Relaxed structures: I4/mcm Ir3Si(001) on P-3m1 La2O3(01-11)

3 cells of Ir3Si(001) on 3 of La2O3(01-11), with [110] along [1-213]; the film is strained by +2.9% and −2.9% in the plane and +0.1% along its normal. The learned potential PET-MAD placed the film on the substrate, for up to three pairs of terminations. DFT then relaxed up to 6 Å on each side of the interface, with the rest of the substrate held and the rest of the film rigid, and the same atoms of each slab alone.

The interface (54 Ir, 42 La, 63 O and 18 Si atoms), relaxed in r2SCAN+rVV10:
177
Lattice="-1.9621 6.9629 0 -11.7723 0 0 0 0 44.8" pbc="T T F"
O -9.812 5.966 6.608
O -5.888 5.966 6.608
O -1.964 5.966 6.608
La -11.777 4.836 7.193
La -7.853 4.836 7.193
La -3.929 4.836 7.193
O -9.805 2.831 7.618
O -5.881 2.831 7.618
O -1.957 2.831 7.618
La -11.774 1.047 7.752
La -7.85 1.047 7.752
La -3.926 1.047 7.752
O -11.772 6.905 8.398
O -7.848 6.905 8.398
O -3.924 6.905 8.398
O -11.771 4.345 9.466
O -7.847 4.345 9.466
O -3.923 4.345 9.466
La -9.811 3.181 10.089
La -5.887 3.181 10.089
La -1.963 3.181 10.089
O -11.774 1.306 10.298
O -7.85 1.306 10.298
O -3.925 1.306 10.298
La -11.772 6.434 10.68
La -7.848 6.434 10.68
La -3.924 6.434 10.68
O -9.808 5.313 11.322
O -5.884 5.313 11.322
O -1.96 5.313 11.322
O -9.81 2.653 12.416
O -5.886 2.653 12.416
O -1.962 2.653 12.416
La -11.772 1.525 13.083
La -7.848 1.525 13.083
La -3.924 1.525 13.083
O -11.772 6.634 13.345
O -7.848 6.634 13.345
O -3.924 6.634 13.345
La -9.81 4.781 13.606
La -5.886 4.781 13.606
La -1.962 4.781 13.606
O -11.772 3.653 14.273
O -7.848 3.653 14.273
O -3.924 3.653 14.273
O -11.772 0.994 15.382
O -7.848 0.994 15.382
O -3.924 0.994 15.382
La -11.772 6.83 16.049
La -7.848 6.83 16.049
La -3.924 6.83 16.049
O -9.81 4.976 16.311
O -5.886 4.976 16.311
O -1.962 4.976 16.311
La -11.772 3.122 16.572
La -7.848 3.122 16.572
La -3.924 3.122 16.572
O -9.81 1.995 17.239
O -5.886 1.995 17.239
O -1.962 1.995 17.239
O -11.772 6.298 18.348
O -7.848 6.298 18.348
O -3.924 6.298 18.348
La -9.81 5.171 19.015
La -5.886 5.171 19.015
La -1.962 5.171 19.015
O -11.772 3.317 19.277
O -7.848 3.317 19.277
O -3.924 3.317 19.277
La -9.81 1.463 19.538
La -5.886 1.463 19.538
La -1.962 1.463 19.538
O -11.772 0.336 20.205
O -7.848 0.336 20.205
O -3.924 0.336 20.205
O -9.807 4.56 21.304
O -5.892 4.586 21.296
O -1.958 4.592 21.309
La -11.777 3.482 22.029
La -7.829 3.466 22.035
La -3.939 3.486 22.017
O -5.897 1.638 22.32
O -1.991 1.67 22.363
O -9.775 1.669 22.465
La -9.794 6.73 22.528
La -1.958 6.74 22.515
La -5.909 6.754 22.498
O -7.843 5.558 23.148
O -11.768 5.57 23.187
O -3.931 5.607 23.152
O -11.818 2.976 24.367
O -7.744 3.067 24.448
O -4.002 3.057 24.355
O -7.745 0.082 24.938
O -3.979 0.061 24.93
O -1.983 6.923 24.919
La -9.793 1.911 24.99
La -2.019 1.874 24.974
La -5.868 1.86 25.097
La -7.854 5.268 25.445
La -3.866 5.309 25.432
La -11.857 5.203 25.474
O -9.85 4.11 25.933
O -2.066 3.938 26.11
O -5.664 4.097 26.468
Ir -10.013 4.15 27.996
Ir -1.399 0.599 28.094
Ir -2.22 3.538 28.131
Si -5.883 3.969 28.096
Si -3.876 0.633 28.314
Si -8.369 2.51 28.316
Si -9.859 6.599 28.334
Ir -10.113 0.821 28.358
Ir -6.223 1.537 28.352
Si -11.848 2.604 28.363
Si -1.725 5.833 28.428
Ir -7.415 5.778 28.505
Ir -4.577 3.168 29.953
Ir -7.254 3.586 30.187
Ir -2.688 1.361 30.266
Ir -11.886 5.927 30.335
Ir -8.046 0.99 30.418
Ir -9.972 2.825 30.38
Ir -2.794 5.168 30.377
Ir -9.265 5.357 30.384
Ir -5.386 5.665 30.356
Ir -11.863 0.804 30.473
Ir -12.593 3.388 30.501
Ir -5.34 0.531 30.577
Ir -6.41 2.125 32.349
Ir -2.888 3.199 32.296
Si -8.577 3.289 32.308
Si -5.073 4.262 32.285
Ir -7.36 5.499 32.347
Si -13.197 5.601 32.337
Ir -3.782 6.694 32.329
Ir -9.958 0.898 32.356
Si -3.933 0.984 32.376
Si -12.258 2.054 32.431
Ir -10.942 4.401 32.36
Si -9.627 6.644 32.397
Ir -6.342 0.184 34.339
Ir -1.858 1.646 34.339
Ir -8.316 1.928 34.34
Ir -10.92 2.505 34.339
Ir -6.436 3.967 34.339
Ir -12.894 4.249 34.34
Ir -3.726 4.826 34.339
Ir -11.014 6.287 34.339
Ir -5.7 6.57 34.34
Ir -4.468 2.217 34.353
Ir -9.046 4.538 34.353
Ir -13.624 6.859 34.353
Ir -9.986 0.912 36.311
Si -4.089 0.911 36.338
Si -12.273 2.088 36.251
Ir -6.4 2.076 36.302
Si -8.667 3.232 36.338
Ir -2.792 3.233 36.311
Ir -10.978 4.397 36.302
Si -5.078 4.409 36.251
Si -13.245 5.553 36.338
Ir -7.37 5.554 36.311
Si -9.656 6.73 36.251
Ir -3.784 6.718 36.302
Ir -5.412 0.504 38.246
Ir -11.928 0.81 38.192
Ir -8.058 1.027 38.201
Ir -9.991 2.825 38.246
Ir -4.734 3.131 38.192
Ir -12.636 3.348 38.201
Ir -2.796 5.146 38.246
Ir -9.312 5.452 38.192
Ir -5.441 5.669 38.201
Ir -2.799 1.333 38.264
Ir -7.378 3.654 38.264
Ir -11.956 5.975 38.264

The strained slab of I4/mcm Ir3Si(001) alone (54 Ir and 18 Si atoms), relaxed in r2SCAN+rVV10:
72
Lattice="-1.9621 6.9629 0 -11.7723 0 0 0 0 24" pbc="T T F"
Si -8.448 3.383 6.998
Ir -1.959 0.047 7.117
Si -4.317 0.946 7.128
Ir -6.719 1.65 7.106
Si -12.222 2.191 7.074
Ir -2.843 2.855 7.101
Ir -7.704 5.751 7.139
Si -13.377 6.423 7.055
Ir -9.824 1.282 7.167
Ir -10.682 4.163 7.156
Si -4.429 4.644 7.151
Si -9.948 6.587 7.191
Ir -2.813 5.15 8.904
Ir -11.927 5.996 8.936
Ir -7.324 3.679 9.037
Ir -11.926 0.823 9.13
Ir -4.751 3.119 9.09
Ir -12.632 3.415 9.102
Ir -5.493 5.71 9.055
Ir -5.471 0.52 9.229
Ir -8.097 1.061 9.304
Ir -2.794 1.353 9.275
Ir -9.991 2.837 9.328
Ir -9.33 5.406 9.26
Si -13.242 5.606 11.047
Ir -10.062 0.882 11.127
Ir -6.377 2.143 11.133
Si -12.298 2.159 11.149
Si -8.549 3.334 11.134
Ir -2.786 3.346 11.072
Ir -11.038 4.449 11.141
Si -5.085 4.446 11.111
Ir -7.35 5.558 11.112
Ir -3.737 6.684 11.091
Si -4.121 0.942 11.176
Si -9.681 6.709 11.213
Ir -6.359 0.212 13.12
Ir -1.875 1.673 13.12
Ir -8.333 1.956 13.121
Ir -4.485 2.245 13.134
Ir -10.937 2.533 13.12
Ir -6.453 3.994 13.12
Ir -12.912 4.277 13.121
Ir -9.063 4.566 13.134
Ir -3.743 4.854 13.12
Ir -11.031 6.315 13.12
Ir -5.717 6.598 13.121
Ir -13.641 6.887 13.134
Si -12.29 2.115 15.032
Si -5.096 4.436 15.032
Si -9.674 6.757 15.032
Ir -10.004 0.939 15.092
Si -4.106 0.938 15.119
Ir -6.417 2.104 15.083
Si -8.685 3.259 15.119
Ir -2.809 3.26 15.092
Ir -10.995 4.425 15.083
Si -13.263 5.58 15.119
Ir -7.388 5.581 15.092
Ir -3.801 6.746 15.083
Ir -5.43 0.531 17.027
Ir -11.945 0.837 16.973
Ir -8.075 1.055 16.982
Ir -2.817 1.36 17.045
Ir -10.008 2.852 17.027
Ir -4.751 3.158 16.973
Ir -12.653 3.376 16.982
Ir -7.395 3.681 17.045
Ir -2.814 5.173 17.027
Ir -9.329 5.479 16.973
Ir -5.459 5.697 16.982
Ir -11.973 6.002 17.045

The interface (54 Ir, 42 La, 63 O and 18 Si atoms), relaxed in r2SCAN+rVV10:
177
Lattice="-1.9621 6.9629 0 -11.7723 0 0 0 0 44.8" pbc="T T F"
O -9.812 5.966 6.625
O -5.888 5.966 6.625
O -1.964 5.966 6.625
La -11.777 4.836 7.21
La -7.853 4.836 7.21
La -3.929 4.836 7.21
O -9.805 2.831 7.635
O -5.881 2.831 7.635
O -1.957 2.831 7.635
La -11.774 1.047 7.769
La -7.85 1.047 7.769
La -3.926 1.047 7.769
O -11.772 6.905 8.415
O -7.848 6.905 8.415
O -3.924 6.905 8.415
O -11.771 4.345 9.483
O -7.847 4.345 9.483
O -3.923 4.345 9.483
La -9.811 3.181 10.106
La -5.887 3.181 10.106
La -1.963 3.181 10.106
O -11.774 1.306 10.315
O -7.85 1.306 10.315
O -3.925 1.306 10.315
La -11.772 6.434 10.696
La -7.848 6.434 10.696
La -3.924 6.434 10.696
O -9.808 5.313 11.339
O -5.884 5.313 11.339
O -1.96 5.313 11.339
O -9.81 2.653 12.433
O -5.886 2.653 12.433
O -1.962 2.653 12.433
La -11.772 1.525 13.1
La -7.848 1.525 13.1
La -3.924 1.525 13.1
O -11.772 6.634 13.361
O -7.848 6.634 13.361
O -3.924 6.634 13.361
La -9.81 4.781 13.623
La -5.886 4.781 13.623
La -1.962 4.781 13.623
O -11.772 3.653 14.29
O -7.848 3.653 14.29
O -3.924 3.653 14.29
O -11.772 0.994 15.399
O -7.848 0.994 15.399
O -3.924 0.994 15.399
La -11.772 6.83 16.066
La -7.848 6.83 16.066
La -3.924 6.83 16.066
O -9.81 4.976 16.328
O -5.886 4.976 16.328
O -1.962 4.976 16.328
La -11.772 3.122 16.589
La -7.848 3.122 16.589
La -3.924 3.122 16.589
O -9.81 1.995 17.256
O -5.886 1.995 17.256
O -1.962 1.995 17.256
O -11.772 6.298 18.365
O -7.848 6.298 18.365
O -3.924 6.298 18.365
La -9.81 5.171 19.032
La -5.886 5.171 19.032
La -1.962 5.171 19.032
O -11.772 3.317 19.294
O -7.848 3.317 19.294
O -3.924 3.317 19.294
La -9.81 1.463 19.555
La -5.886 1.463 19.555
La -1.962 1.463 19.555
O -11.772 0.336 20.222
O -7.848 0.336 20.222
O -3.924 0.336 20.222
O -9.789 4.585 21.328
O -5.909 4.571 21.319
O -1.948 4.579 21.31
La -11.763 3.475 22.024
La -3.921 3.484 22.01
La -7.849 3.459 22.071
O -9.787 1.65 22.41
O -5.896 1.627 22.415
O -1.962 1.668 22.383
La -5.906 6.746 22.53
La -1.945 6.756 22.514
La -9.791 6.744 22.555
O -3.924 5.603 23.109
O -11.757 5.575 23.151
O -7.847 5.55 23.228
O -3.918 3.047 24.347
O -11.771 3.015 24.381
O -7.838 2.982 24.459
O -11.759 0.033 24.926
O -3.902 0.122 24.958
La -1.983 1.871 25.024
La -9.835 1.857 25.098
La -5.819 1.892 25.103
O -9.818 6.909 25.057
La -11.791 5.194 25.43
La -3.881 5.268 25.397
La -7.877 5.171 25.509
O -9.865 3.983 26.235
O -2.014 3.988 26.195
O -5.765 4.09 26.185
Ir -2.464 3.715 28.155
Ir -10.438 3.934 28.219
Ir -5.204 4.205 28.15
Ir -9.737 6.57 28.225
Ir -3.208 1.11 28.279
Ir -0.532 1.859 28.273
Ir -9.697 1.37 28.396
Ir -5.847 1.609 28.394
Ir -7.789 3.395 28.42
Ir -12.37 5.769 28.405
Ir -7.104 6.051 28.401
Ir -3.248 6.285 28.375
Si -1.891 1.522 30.203
Ir -4.136 2.775 30.186
Ir -12.377 3.767 30.192
Si -6.4 3.888 30.221
Si -2.883 4.913 30.237
Ir -5.148 6.076 30.226
Si -10.974 6.231 30.241
Si -5.546 0.324 30.334
Ir -11.406 0.382 30.293
Ir -7.813 1.454 30.282
Si -10.096 2.741 30.273
Ir -8.857 5.004 30.26
Ir -1.578 0.216 32.215
Ir -4.184 0.775 32.196
Ir -11.424 2.255 32.243
Ir -6.141 2.547 32.207
Ir -2.277 2.787 32.23
Ir -8.768 3.088 32.226
Ir -10.746 4.856 32.227
Ir -6.866 5.112 32.23
Ir -1.592 5.396 32.199
Ir -9.489 0.474 32.26
Ir -4.228 4.561 32.254
Ir -8.824 6.871 32.27
Ir -11.403 0.347 34.217
Si -5.513 0.35 34.191
Ir -7.803 1.508 34.23
Si -1.914 1.504 34.247
Si -10.091 2.671 34.191
Ir -4.209 2.668 34.217
Ir -12.381 3.829 34.23
Si -6.492 3.825 34.247
Ir -8.787 4.989 34.217
Si -2.897 4.992 34.191
Si -11.07 6.146 34.247
Ir -5.187 6.149 34.23
Ir -3.273 1.079 36.204
Ir -9.728 1.361 36.183
Ir -5.884 1.654 36.189
Ir -0.561 1.936 36.205
Ir -7.851 3.401 36.204
Ir -2.534 3.682 36.183
Ir -10.462 3.975 36.189
Ir -5.139 4.257 36.205
Ir -12.429 5.721 36.204
Ir -7.112 6.003 36.183
Ir -3.268 6.296 36.189
Ir -9.717 6.578 36.205
Ir -11.401 0.348 38.181
Si -5.516 0.345 38.222
Ir -7.807 1.504 38.169
Si -1.919 1.516 38.199
Si -10.094 2.666 38.222
Ir -4.207 2.669 38.181
Ir -12.385 3.825 38.169
Si -6.497 3.837 38.199
Ir -8.785 4.99 38.181
Si -2.9 4.987 38.222
Ir -5.191 6.146 38.169
Si -11.075 6.158 38.199

The strained slab of I4/mcm Ir3Si(001) alone (54 Ir and 18 Si atoms), relaxed in r2SCAN+rVV10:
72
Lattice="-1.9621 6.9629 0 -11.7723 0 0 0 0 23.04" pbc="T T F"
Ir -3.192 1.149 6.55
Ir -0.589 1.901 6.546
Ir -7.77 3.47 6.55
Ir -5.167 4.222 6.546
Ir -12.348 5.791 6.55
Ir -9.745 6.543 6.546
Ir -9.683 1.431 6.602
Ir -5.87 1.62 6.607
Ir -2.488 3.751 6.602
Ir -10.448 3.941 6.607
Ir -7.066 6.072 6.602
Ir -3.254 6.262 6.607
Ir -11.374 0.369 8.511
Si -5.491 0.361 8.542
Ir -7.78 1.527 8.499
Si -1.891 1.534 8.474
Si -10.069 2.682 8.542
Ir -4.18 2.691 8.511
Ir -12.358 3.848 8.499
Si -6.469 3.855 8.474
Ir -8.758 5.011 8.511
Si -2.875 5.003 8.542
Si -11.047 6.176 8.474
Ir -5.164 6.169 8.499
Ir -1.537 0.243 10.475
Ir -9.445 0.494 10.482
Ir -4.159 0.791 10.484
Ir -11.401 2.268 10.488
Ir -6.115 2.564 10.475
Ir -2.251 2.815 10.482
Ir -8.737 3.112 10.484
Ir -4.207 4.589 10.488
Ir -10.693 4.885 10.475
Ir -6.829 5.136 10.482
Ir -1.542 5.433 10.484
Ir -8.785 6.91 10.488
Si -5.489 0.373 12.445
Si -10.067 2.694 12.445
Si -2.873 5.015 12.445
Ir -11.379 0.369 12.471
Ir -7.78 1.53 12.485
Si -1.89 1.526 12.502
Ir -4.185 2.691 12.471
Si -6.468 3.847 12.502
Ir -12.358 3.851 12.485
Ir -8.763 5.011 12.471
Si -11.046 6.168 12.502
Ir -5.163 6.172 12.485
Ir -9.704 1.383 14.438
Ir -5.86 1.677 14.443
Ir -2.51 3.704 14.438
Ir -10.438 3.998 14.443
Ir -7.088 6.025 14.438
Ir -3.244 6.319 14.443
Ir -3.249 1.102 14.459
Ir -12.31 1.959 14.459
Ir -7.827 3.423 14.459
Ir -5.116 4.28 14.459
Ir -12.406 5.744 14.459
Ir -9.694 6.601 14.459
Ir -11.378 0.371 16.435
Ir -7.783 1.527 16.423
Ir -4.184 2.692 16.435
Ir -12.361 3.848 16.423
Ir -8.762 5.013 16.435
Ir -5.167 6.169 16.423
Si -5.492 0.367 16.476
Si -1.895 1.539 16.453
Si -10.07 2.688 16.476
Si -6.473 3.86 16.453
Si -2.876 5.009 16.476
Si -11.052 6.181 16.453
